Relaxed structures from a DFT study of interstitial H in amorphous In-Zn oxide (In:Zn = 2:1)

They can include metastable forms and reference structures, such as a clean host or a free molecule. Learned potentials proposed many of the starting structures, and made any amorphous part.

A periodic cell (HIn48O96Zn24, charge +1), relaxed in r2SCAN:
169
Lattice="13.0018 0 0 0 13.0018 0 0 0 13.0018" pbc="T T T"
O 6.865 0.04 0.026
O 3.903 4.056 0.125
O 6.696 5.255 0.086
O 4.612 11.381 0.099
In 8.728 4.833 0.246
O 4.594 7.48 0.257
Zn 2.636 2.76 0.739
Zn 12.758 3.893 0.754
O 7.732 2.953 0.953
O 2.206 6.263 0.976
In 5.647 3.434 1.175
Zn 0.297 6.728 1.222
O 9.792 12.093 1.232
Zn 5.903 6.471 1.336
O 4.282 1.687 1.366
In 2.919 8.318 1.393
Zn 10.043 10.145 1.58
O 0.633 0.35 1.686
In 10.657 1.083 1.685
O 12.101 10.444 1.653
In 7.771 12.295 1.807
H 1.536 12.963 1.845
O 4.742 9.537 1.935
O 11.823 2.768 2.09
Zn 4.533 11.447 2.126
O 9.527 4.975 2.171
O 12.908 5.204 2.224
O 4.932 5.056 2.524
O 7.059 7.47 2.489
O 0.985 8.152 2.488
O 10.283 8.53 2.648
O 2.983 12.443 2.639
O 8.766 1.145 2.675
O 2.166 3.156 2.682
In 2.815 5.245 2.702
Zn 12.503 12.015 2.754
In 8.395 3.26 3.039
O 6.042 12.373 3.015
Zn 0.316 2.007 3.244
O 3.55 7.357 3.175
In 12.239 9.024 3.198
In 3.273 1.449 3.335
O 6.337 2.949 3.297
In 11.312 4.489 3.353
In 8.951 6.934 3.371
In 5.418 8.295 3.536
O 11.384 0.355 3.553
O 8.531 11.242 3.674
Zn 6.079 1.197 4.017
O 0.265 10.797 4.041
O 7.892 5.064 4.303
In 9.448 0.004 4.368
In 5.86 4.756 4.41
In 1.931 7.931 4.45
In 2.174 11.696 4.386
O 1.468 0.841 4.452
O 9.905 3.181 4.534
O 2.955 9.778 4.468
O 12.679 3.342 4.683
O 10.551 5.995 4.676
O 2.37 5.715 4.776
O 4.454 1.638 4.984
O 8.708 8.219 5.019
In 6.601 11.468 4.984
O 12.841 8.292 5.102
O 7.413 0.495 5.235
O 5.618 6.851 5.156
Zn 9.323 9.996 5.186
O 5.865 9.449 5.251
In 1.023 4.513 5.718
O 4.55 11.876 5.681
O 10.936 10.951 5.828
In 11.324 2.369 5.962
In 9.185 4.705 5.958
Zn 11.446 7.132 5.954
In 12.923 10.295 6.086
O 9.901 0.876 6.204
O 5.097 4.467 6.322
In 7.139 7.936 6.291
In 4.012 9.931 6.256
In 4.018 6.276 6.432
O 8.029 10.871 6.404
O 1.51 11.702 6.437
O 2.806 8.016 6.49
Zn 4.484 0.583 6.611
In 1.39 0.82 6.578
O 1.725 2.905 6.688
O 0 5.977 6.805
O 7.976 6.055 7.068
In 7.919 1.127 7.165
O 10.811 3.993 7.163
O 12.38 0.975 7.297
In 10.799 12.35 7.371
O 8.017 3.249 7.494
O 10.61 7.638 7.592
In 1.21 7.384 7.818
O 0.263 9.219 7.804
O 6.004 0.474 7.918
O 2.639 5.451 7.921
O 3.025 0.995 7.984
In 6.403 4.811 7.974
O 7.64 8.633 8.248
O 4.678 10.161 8.243
In 2.881 3.292 8.326
O 5.221 6.909 8.291
Zn 8.019 10.788 8.265
O 8.95 12.628 8.36
In 12.054 5.07 8.502
In 8.97 6.933 8.784
O 4.973 3.498 8.926
O 11.442 11.089 8.882
In 11.566 8.849 9.042
Zn 5.456 11.843 9.024
Zn 12.508 1.919 9.096
O 0.378 3.644 9.243
Zn 3.133 9.784 9.361
In 9.014 3.638 9.51
O 2.419 8.024 9.468
In 5.985 8.839 9.546
In 5.783 1.73 9.633
O 10.304 5.326 9.621
In 3.625 6.296 9.588
O 12.702 6.848 9.606
O 7.597 5.317 9.691
O 10.673 2.155 9.751
Zn 9.481 0.626 9.886
O 6.953 10.876 9.897
O 7.823 1.874 9.967
O 2.202 11.337 10.01
In 0.085 11.471 10.044
In 2.625 0.569 10.061
O 0.48 0.598 10.185
O 9.994 8.084 10.291
O 4.702 0.055 10.399
O 2.785 2.738 10.373
O 12.92 9.419 10.659
O 4.806 5.509 11.005
O 4.432 9.53 10.978
Zn 1.092 3.983 11.066
O 2.074 5.769 11.106
In 1.09 7.647 11.116
Zn 4.34 3.615 11.232
Zn 6.64 6.013 11.269
O 6.896 7.98 11.276
In 11.147 6.341 11.359
O 9.034 12.866 11.544
Zn 11.069 2.829 11.627
O 9.194 3.435 11.745
Zn 7.532 11.605 11.656
O 5.699 2.247 11.804
O 12.071 4.49 11.976
In 8.82 8.599 12.018
In 2.925 10.921 11.995
O 12.529 11.771 12.087
O 2.531 0.075 12.215
In 7.859 1.762 12.178
Zn 10.556 12.029 12.381
In 0.43 0.692 12.513
Zn 3.525 5.9 12.564
O 9.463 6.651 12.569
O 12.553 7.487 12.616
O 10.339 9.915 12.588
In 4.758 0.455 12.67
O 11.346 1.216 12.704
O 1.027 2.754 12.716
In 12.483 9.693 12.743
O 1.836 9.292 12.763
In 5.602 9.301 12.816
O 7.527 10.129 12.978

A periodic cell (HIn48O96Zn24, charge +1), relaxed in HSE06:
169
Lattice="13.0018 0 0 0 13.0018 0 0 0 13.0018" pbc="T T T"
O 6.859 0.041 0.041
O 3.915 4.044 0.142
O 6.703 5.262 0.073
O 4.594 11.388 0.101
In 8.717 4.838 0.245
O 4.599 7.483 0.256
Zn 2.625 2.77 0.759
Zn 12.74 3.879 0.751
O 7.685 2.953 0.959
O 2.229 6.252 1.015
In 5.63 3.429 1.212
Zn 0.32 6.733 1.222
O 9.772 12.089 1.24
Zn 5.921 6.472 1.326
O 4.279 1.677 1.377
In 2.93 8.31 1.395
Zn 10.043 10.13 1.567
O 12.101 10.411 1.63
O 0.644 0.319 1.663
In 10.67 1.082 1.679
In 7.777 12.362 1.833
H 1.543 12.944 1.831
O 4.737 9.534 1.93
O 11.828 2.757 2.113
Zn 4.539 11.45 2.136
O 9.514 4.954 2.161
O 12.846 5.214 2.19
O 4.947 5.063 2.541
O 7.066 7.46 2.505
O 1.006 8.152 2.497
O 8.791 1.175 2.667
O 2.188 3.17 2.697
In 2.845 5.25 2.728
O 10.297 8.53 2.665
Zn 12.501 11.994 2.714
O 2.983 12.435 2.675
In 8.393 3.278 3.038
O 6.054 12.382 3.022
O 3.566 7.378 3.19
In 12.256 9.012 3.186
In 3.256 1.442 3.339
Zn 0.295 2.012 3.274
O 6.351 2.971 3.329
In 11.304 4.49 3.349
In 8.962 6.952 3.381
O 11.382 0.332 3.52
In 5.434 8.297 3.526
O 8.54 11.285 3.689
Zn 6.074 1.216 4.048
O 0.237 10.787 4.031
O 7.908 5.089 4.304
In 9.461 0.034 4.36
In 5.888 4.794 4.414
In 2.12 11.696 4.384
O 1.455 0.856 4.453
O 9.899 3.2 4.537
In 1.947 7.932 4.456
O 2.918 9.8 4.523
O 12.669 3.365 4.708
O 10.556 6.002 4.665
O 2.357 5.716 4.768
O 4.43 1.613 4.979
O 8.72 8.231 5.021
In 6.624 11.482 4.985
O 12.855 8.29 5.088
O 7.433 0.513 5.236
O 5.626 6.87 5.171
O 5.884 9.453 5.218
Zn 9.323 10.021 5.189
In 1.035 4.515 5.729
O 4.614 11.86 5.72
In 9.198 4.733 5.947
O 10.948 10.95 5.858
In 11.309 2.405 5.983
Zn 11.473 7.125 5.953
In 12.917 10.284 6.081
O 9.924 0.882 6.189
In 4.054 9.927 6.24
O 5.125 4.49 6.312
In 7.159 7.937 6.278
O 8.022 10.873 6.406
O 1.453 11.736 6.413
In 4.05 6.288 6.467
O 2.824 7.998 6.487
Zn 4.492 0.571 6.62
In 1.374 0.841 6.575
O 1.737 2.916 6.7
O 0.026 5.972 6.824
O 10.809 4.035 7.149
O 7.98 6.049 7.065
In 7.933 1.129 7.157
O 12.375 1.008 7.296
In 10.823 12.367 7.367
O 8.033 3.232 7.512
O 10.626 7.609 7.6
In 1.23 7.384 7.806
O 0.255 9.19 7.781
O 6.027 0.474 7.923
O 2.67 5.435 7.927
O 3.01 0.983 7.973
In 6.424 4.784 7.966
O 7.635 8.614 8.228
O 4.668 10.139 8.236
In 2.935 3.278 8.302
O 5.207 6.904 8.317
Zn 8.032 10.802 8.263
O 8.979 12.65 8.344
In 12.038 5.091 8.509
In 8.973 6.928 8.775
O 5 3.461 8.889
O 11.476 11.09 8.857
In 11.575 8.837 9.034
Zn 5.447 11.832 9.021
Zn 12.496 1.926 9.11
O 0.325 3.661 9.26
Zn 3.131 9.774 9.369
In 9.003 3.638 9.532
O 2.408 8.01 9.467
In 5.992 8.838 9.528
In 5.786 1.71 9.632
O 10.291 5.324 9.628
In 3.613 6.289 9.599
O 12.687 6.849 9.623
O 7.595 5.301 9.673
O 10.652 2.162 9.757
Zn 9.45 0.637 9.897
O 6.955 10.874 9.877
O 7.808 1.885 9.998
O 2.191 11.327 10.02
In 2.618 0.569 10.055
In 0.083 11.472 10.052
O 0.481 0.593 10.187
O 2.784 2.739 10.336
O 9.989 8.087 10.27
O 4.683 0.052 10.382
O 12.916 9.42 10.653
O 4.785 5.477 10.995
O 4.439 9.541 10.972
Zn 1.078 3.991 11.057
O 2.07 5.787 11.126
In 1.077 7.649 11.108
Zn 4.324 3.592 11.247
Zn 6.618 6 11.247
O 6.893 7.958 11.227
In 11.147 6.335 11.36
Zn 11.05 2.829 11.628
O 9.021 12.868 11.553
Zn 7.531 11.595 11.662
O 5.672 2.212 11.79
O 9.173 3.425 11.772
O 12.052 4.489 11.981
In 8.807 8.578 11.985
In 2.92 10.921 11.994
O 12.511 11.768 12.079
O 2.527 0.071 12.202
In 7.826 1.768 12.189
Zn 10.537 12.018 12.389
In 0.431 0.686 12.506
Zn 3.526 5.888 12.574
O 9.462 6.644 12.551
O 12.559 7.49 12.609
O 10.319 9.896 12.581
In 4.747 0.45 12.674
O 11.359 1.222 12.719
O 1.027 2.747 12.712
In 12.459 9.684 12.718
O 1.854 9.289 12.764
In 5.582 9.3 12.797
O 7.506 10.076 12.919

A periodic cell (In48O96Zn24), relaxed in r2SCAN:
168
Lattice="13.0018 0 0 0 13.0018 0 0 0 13.0018" pbc="T T T"
O 6.875 0.041 0.053
O 3.907 4.057 0.145
O 6.703 5.264 0.108
O 4.632 11.372 0.106
In 8.738 4.837 0.263
O 4.599 7.471 0.276
Zn 2.64 2.75 0.74
Zn 12.724 3.921 0.754
O 7.738 2.962 0.96
O 2.212 6.267 0.989
In 5.654 3.43 1.193
Zn 0.302 6.738 1.241
O 9.835 12.094 1.272
O 4.291 1.687 1.373
Zn 5.901 6.465 1.367
In 2.928 8.315 1.416
Zn 10.081 10.161 1.615
O 12.132 10.475 1.702
O 0.148 0.578 1.758
In 10.838 1.029 1.75
In 7.822 12.35 1.837
O 4.759 9.521 1.947
O 11.602 2.929 2.008
Zn 4.593 11.431 2.143
O 9.482 5.062 2.199
O 12.95 5.213 2.254
O 4.928 5.041 2.546
O 7.045 7.467 2.525
O 0.993 8.158 2.511
O 8.822 1.148 2.669
O 2.166 3.133 2.682
In 2.805 5.227 2.708
O 10.297 8.544 2.688
O 3.064 12.393 2.684
Zn 12.591 12.091 2.855
In 8.428 3.247 3.029
O 6.083 12.382 3.033
Zn 0.344 2.028 3.146
O 3.552 7.339 3.192
In 12.255 9.053 3.231
In 3.249 1.387 3.317
O 6.364 2.941 3.302
In 11.297 4.535 3.353
In 8.944 6.936 3.398
In 5.407 8.295 3.571
O 8.541 11.254 3.716
O 11.368 0.412 3.79
Zn 6.064 1.201 4.035
O 0.275 10.802 4.093
O 7.906 5.044 4.349
In 9.403 0.045 4.411
In 5.878 4.739 4.423
In 2.205 11.673 4.388
O 1.48 0.795 4.468
O 9.906 3.178 4.538
In 1.937 7.909 4.472
O 2.98 9.746 4.489
O 12.704 3.306 4.588
O 10.557 6.001 4.707
O 2.368 5.687 4.789
O 4.431 1.634 4.978
O 8.696 8.226 5.037
In 6.613 11.466 5.006
O 12.861 8.289 5.127
O 5.615 6.835 5.176
Zn 9.334 9.999 5.205
O 7.391 0.516 5.277
O 5.867 9.442 5.287
In 0.993 4.476 5.688
O 4.582 11.871 5.723
In 11.364 2.26 5.837
O 10.959 10.883 5.903
In 9.215 4.658 5.99
Zn 11.46 7.137 5.974
In 12.959 10.287 6.133
O 9.868 0.88 6.279
O 5.111 4.449 6.334
In 7.136 7.914 6.309
In 4.005 9.934 6.289
In 4.013 6.245 6.443
O 8.044 10.886 6.428
O 2.811 7.991 6.51
O 1.581 11.656 6.465
Zn 4.488 0.598 6.618
In 1.411 0.787 6.582
O 1.702 2.891 6.695
O 0.012 5.956 6.804
O 10.908 3.917 7.087
O 7.997 6.04 7.082
In 7.919 1.121 7.22
O 12.395 0.927 7.277
In 10.788 12.329 7.39
O 8.029 3.254 7.526
O 10.615 7.662 7.599
In 1.218 7.35 7.839
O 0.293 9.195 7.84
O 5.993 0.48 7.949
O 2.641 5.44 7.949
O 3.022 0.999 8.013
In 6.406 4.807 7.992
O 5.227 6.888 8.299
O 7.634 8.627 8.261
O 4.664 10.156 8.276
Zn 8.012 10.781 8.288
In 2.833 3.282 8.359
O 8.948 12.601 8.409
In 12.067 5.012 8.482
In 8.98 6.935 8.785
O 4.956 3.502 8.944
O 11.459 11.084 8.91
Zn 5.439 11.846 9.048
Zn 12.5 1.889 9.074
In 11.58 8.854 9.056
O 0.407 3.61 9.244
Zn 3.122 9.776 9.403
In 9.003 3.633 9.539
O 2.425 8.008 9.49
O 10.311 5.311 9.577
In 3.635 6.285 9.606
O 12.705 6.817 9.613
In 5.983 8.838 9.567
In 5.769 1.735 9.661
O 10.671 2.159 9.742
O 7.599 5.318 9.709
Zn 9.498 0.623 9.912
O 6.934 10.872 9.914
O 7.817 1.862 9.981
In 2.602 0.573 10.104
O 2.205 11.332 10.057
In 0.085 11.479 10.092
O 0.47 0.594 10.193
O 10.004 8.08 10.295
O 4.685 0.059 10.428
O 2.786 2.736 10.411
O 12.922 9.412 10.69
O 4.815 5.509 11.028
O 4.428 9.511 11.001
Zn 1.081 3.971 11.086
O 2.077 5.759 11.121
In 1.087 7.637 11.132
Zn 4.346 3.616 11.253
Zn 6.651 6.012 11.291
In 11.158 6.333 11.333
O 6.91 7.974 11.283
Zn 11.073 2.812 11.638
O 9.024 12.848 11.556
Zn 7.53 11.594 11.678
O 5.708 2.247 11.826
O 9.195 3.444 11.751
O 12.078 4.488 11.945
In 8.84 8.598 12.033
In 2.915 10.931 12.045
O 12.556 11.761 12.132
In 7.882 1.752 12.2
O 2.516 0.082 12.262
Zn 10.578 12.077 12.413
O 9.476 6.637 12.547
In 0.415 0.681 12.65
Zn 3.527 5.899 12.58
O 12.554 7.479 12.631
O 10.354 9.913 12.619
In 4.765 0.45 12.694
O 11.295 1.186 12.653
O 1.013 2.767 12.749
O 1.842 9.286 12.792
In 5.61 9.287 12.826
In 12.492 9.694 12.789
O 7.534 10.106 12.973

A periodic cell (HIn48O96Zn24, charge -1), relaxed in r2SCAN:
169
Lattice="13.0018 0 0 0 13.0018 0 0 0 13.0018" pbc="T T T"
O 3.913 4.036 0.079
O 6.761 5.264 0.098
In 8.799 4.759 0.238
O 4.585 7.38 0.262
Zn 2.632 2.751 0.691
Zn 12.574 3.89 0.688
O 7.707 2.874 0.934
O 2.154 6.173 1.018
In 5.659 3.467 1.159
O 4.298 1.723 1.309
Zn 5.952 6.498 1.349
Zn 0.245 6.687 1.258
O 9.613 12.281 1.263
In 2.849 8.197 1.408
O 11.009 3.114 1.617
O 12.008 10.605 1.745
O 0.068 0.743 1.794
In 10.779 1.081 1.774
O 4.537 9.441 1.86
Zn 9.947 10.386 1.938
In 7.614 12.614 1.942
Zn 4.651 11.345 2.114
O 12.862 5.108 2.184
O 9.35 5.169 2.207
O 4.922 5.074 2.487
O 0.908 8.125 2.511
H 6.08 0.626 2.62
O 6.97 7.518 2.591
O 10.316 8.503 2.589
O 3.165 12.378 2.627
O 2.244 3.097 2.681
In 2.828 5.2 2.743
O 8.825 1.199 2.834
O 6.387 11.22 2.947
Zn 12.591 12.192 2.919
In 8.449 3.307 3.002
Zn 0.566 2 3.232
O 3.508 7.311 3.219
In 12.214 9.106 3.221
In 3.426 1.375 3.265
O 6.409 3.131 3.321
In 11.21 4.543 3.279
In 8.932 6.996 3.384
In 5.325 8.418 3.573
O 9.151 11.107 3.638
O 11.413 0.555 3.858
Zn 6.176 1.396 4.083
O 0.332 10.857 4.062
In 5.908 4.893 4.381
O 7.937 5.182 4.429
In 2.318 11.669 4.38
O 1.629 0.774 4.457
O 9.912 3.25 4.512
O 12.696 3.281 4.454
In 1.889 7.886 4.475
O 2.99 9.706 4.491
In 9.452 12.954 4.451
O 10.611 6.021 4.695
O 2.29 5.67 4.789
O 4.496 1.676 4.988
In 6.473 11.416 5.035
O 5.543 6.88 5.143
O 8.743 8.219 5.069
O 12.827 8.344 5.12
O 7.371 0.423 5.212
Zn 9.387 9.986 5.249
O 5.786 9.41 5.413
In 11.354 2.224 5.724
In 0.874 4.489 5.666
O 4.439 11.877 5.659
In 9.253 4.71 6.01
Zn 11.412 7.195 5.993
O 11.018 10.872 6.028
In 0.014 10.306 6.119
O 9.875 0.868 6.277
O 5.106 4.483 6.278
In 7.129 7.837 6.258
O 8.065 11.018 6.292
In 3.902 9.914 6.369
In 3.988 6.253 6.467
O 2.747 7.98 6.514
O 1.623 11.657 6.46
Zn 4.46 0.613 6.598
In 1.434 0.797 6.567
O 1.673 2.925 6.654
O 12.997 5.998 6.809
O 10.972 3.893 7.028
O 12.42 0.946 7.24
In 7.917 1.07 7.167
O 8.002 6.045 7.166
O 8.046 3.203 7.413
In 10.858 12.364 7.443
O 10.592 7.635 7.655
O 5.981 0.449 7.874
In 6.396 4.724 7.932
In 1.2 7.364 7.897
O 0.274 9.227 7.856
O 2.998 1.025 8.004
O 2.663 5.516 8.031
O 7.725 8.741 8.081
O 5.256 6.928 8.231
Zn 8.016 10.783 8.168
O 4.6 10.189 8.3
In 2.75 3.359 8.362
O 8.957 12.553 8.358
In 12.024 5.048 8.465
O 4.892 3.455 8.867
In 8.886 6.984 8.921
Zn 12.514 1.9 9.048
In 11.568 8.899 9.044
O 11.463 11.165 9.037
Zn 5.416 11.842 9.003
O 0.393 3.635 9.202
In 6.121 8.771 9.431
In 9.015 3.562 9.472
O 2.367 8.1 9.52
In 5.756 1.731 9.582
O 10.251 5.307 9.551
O 12.721 6.809 9.629
O 10.671 2.089 9.708
O 7.511 5.013 9.681
In 3.693 6.483 9.655
Zn 3.263 9.81 9.697
O 6.912 10.86 9.811
Zn 9.466 0.572 9.868
O 7.804 1.807 9.876
In 2.603 0.605 10.101
In 0.157 11.45 10.145
O 0.455 0.583 10.206
O 2.276 11.355 10.238
O 4.677 0.077 10.373
O 2.725 2.77 10.401
O 10.143 8.088 10.35
O 7.433 7.606 10.65
O 12.839 9.432 10.755
O 4.619 8.968 10.851
O 4.825 5.5 10.98
Zn 1.052 4.033 11.066
O 2.068 5.812 11.14
Zn 4.337 3.622 11.174
Zn 6.688 5.886 11.23
In 1.072 7.691 11.183
In 11.177 6.316 11.297
O 8.855 12.843 11.481
Zn 11.03 2.692 11.63
Zn 7.415 11.514 11.62
O 5.698 2.239 11.749
O 9.181 3.347 11.721
O 12.033 4.421 11.835
In 8.869 8.54 11.996
In 7.799 1.71 12.131
O 2.542 0.358 12.315
O 0.26 11.633 12.339
In 2.387 11.185 12.413
Zn 10.292 12.072 12.47
In 4.723 0.44 12.632
O 11.277 0.943 12.567
Zn 3.504 5.864 12.569
O 9.525 6.592 12.556
O 10.264 10.082 12.625
In 0.397 0.761 12.657
O 12.503 7.488 12.668
O 7.341 9.847 12.655
O 0.952 2.822 12.769
O 1.847 9.174 12.787
In 5.343 9.31 12.799
In 12.337 9.689 12.85
O 4.393 11.313 12.99
O 6.764 12.941 12.995

A periodic cell (HIn48O96Zn24, charge -1), relaxed in HSE06:
169
Lattice="13.0018 0 0 0 13.0018 0 0 0 13.0018" pbc="T T T"
O 4.369 11.314 0.001
O 3.919 4.031 0.103
O 6.762 5.271 0.078
In 8.78 4.782 0.231
O 4.591 7.391 0.264
Zn 2.613 2.769 0.716
Zn 12.563 3.889 0.687
O 7.662 2.876 0.929
O 2.176 6.172 1.055
In 5.641 3.456 1.195
O 4.28 1.715 1.318
Zn 5.963 6.493 1.334
Zn 0.269 6.701 1.265
O 9.585 12.276 1.284
In 2.87 8.195 1.42
O 11.023 3.096 1.646
O 12.001 10.578 1.72
O 0.097 0.735 1.781
In 10.79 1.074 1.759
O 4.56 9.437 1.873
In 7.591 12.679 1.918
Zn 9.944 10.39 1.982
Zn 4.646 11.343 2.127
O 12.822 5.125 2.167
O 9.341 5.153 2.199
O 4.93 5.072 2.508
O 0.937 8.133 2.518
H 6.087 0.693 2.58
O 6.988 7.496 2.591
O 10.338 8.499 2.613
O 2.242 3.102 2.7
O 3.174 12.372 2.691
O 8.835 1.22 2.811
In 2.847 5.2 2.762
O 6.404 11.284 2.937
Zn 12.592 12.173 2.881
In 8.464 3.308 2.983
O 3.529 7.328 3.237
In 12.241 9.102 3.207
In 3.405 1.372 3.275
Zn 0.538 1.982 3.259
O 6.444 3.164 3.348
In 11.209 4.537 3.28
In 8.952 7.001 3.389
In 5.357 8.388 3.559
O 9.178 11.111 3.673
O 11.411 0.535 3.795
Zn 6.184 1.422 4.09
O 0.316 10.852 4.053
In 5.939 4.924 4.385
O 7.953 5.232 4.437
In 2.288 11.678 4.414
In 9.465 12.974 4.411
O 1.624 0.788 4.477
O 9.9 3.267 4.519
O 12.679 3.282 4.492
In 1.903 7.877 4.485
O 2.93 9.72 4.555
O 10.624 6.016 4.69
O 2.262 5.67 4.762
O 4.494 1.656 4.975
In 6.482 11.423 5.017
O 8.757 8.221 5.069
O 12.843 8.339 5.104
O 7.387 0.423 5.191
O 5.562 6.889 5.168
Zn 9.387 10 5.277
O 5.804 9.407 5.362
In 0.888 4.488 5.671
O 4.46 11.854 5.678
In 11.32 2.276 5.774
In 9.257 4.744 5.999
Zn 11.444 7.187 5.99
In 0.014 10.291 6.111
O 11.032 10.855 6.066
O 9.891 0.854 6.24
In 7.157 7.834 6.248
O 5.135 4.504 6.271
In 3.954 9.884 6.348
O 8.034 11.016 6.298
In 4.037 6.266 6.516
O 2.77 7.946 6.516
O 1.547 11.702 6.456
Zn 4.463 0.598 6.595
In 1.404 0.822 6.575
O 1.672 2.939 6.676
O 0.015 5.979 6.828
O 10.937 3.932 7.046
In 7.928 1.051 7.135
O 12.397 0.985 7.247
O 8.005 6.036 7.181
O 8.054 3.168 7.417
In 10.878 12.372 7.434
O 10.612 7.621 7.658
O 0.276 9.187 7.829
O 6 0.446 7.868
In 6.429 4.66 7.916
In 1.22 7.349 7.895
O 2.983 1.016 7.991
O 2.688 5.498 8.039
O 7.718 8.73 8.067
Zn 8.017 10.79 8.167
In 2.791 3.346 8.348
O 5.235 6.949 8.266
O 4.598 10.172 8.282
O 8.984 12.573 8.338
In 12.008 5.068 8.479
O 4.907 3.415 8.828
In 8.903 6.996 8.907
In 11.591 8.889 9.038
O 11.502 11.162 9.011
Zn 5.409 11.831 8.991
Zn 12.5 1.909 9.073
O 0.346 3.651 9.219
In 6.126 8.76 9.425
In 9.014 3.559 9.488
O 2.364 8.079 9.525
In 5.755 1.71 9.576
O 10.234 5.316 9.563
O 12.719 6.81 9.644
O 10.649 2.095 9.726
O 7.486 4.958 9.672
In 3.681 6.468 9.666
Zn 3.265 9.793 9.677
O 6.913 10.858 9.793
Zn 9.428 0.581 9.874
O 7.787 1.82 9.907
In 2.598 0.603 10.089
In 0.162 11.454 10.147
O 0.461 0.575 10.203
O 2.27 11.341 10.227
O 10.154 8.095 10.338
O 4.66 0.07 10.352
O 2.724 2.769 10.373
O 7.454 7.583 10.607
O 4.641 8.992 10.843
O 12.847 9.435 10.75
O 4.805 5.48 10.977
Zn 1.035 4.042 11.059
Zn 4.319 3.606 11.194
O 2.062 5.826 11.163
Zn 6.673 5.871 11.197
In 1.073 7.7 11.19
In 11.177 6.324 11.302
O 8.834 12.858 11.494
Zn 11.008 2.693 11.647
Zn 7.404 11.511 11.613
O 5.662 2.212 11.73
O 9.164 3.351 11.749
O 12.012 4.432 11.848
In 8.862 8.534 11.965
In 7.76 1.729 12.127
O 2.537 0.34 12.293
O 0.267 11.621 12.332
In 2.382 11.166 12.386
O 9.526 6.604 12.549
Zn 10.254 12.073 12.489
In 4.699 0.438 12.63
O 11.288 0.938 12.581
Zn 3.506 5.861 12.584
O 7.32 9.818 12.609
O 10.244 10.082 12.587
In 0.405 0.752 12.659
O 12.51 7.506 12.669
O 0.946 2.815 12.761
O 1.903 9.155 12.775
In 5.323 9.322 12.795
In 12.295 9.691 12.82
O 6.737 12.95 12.98
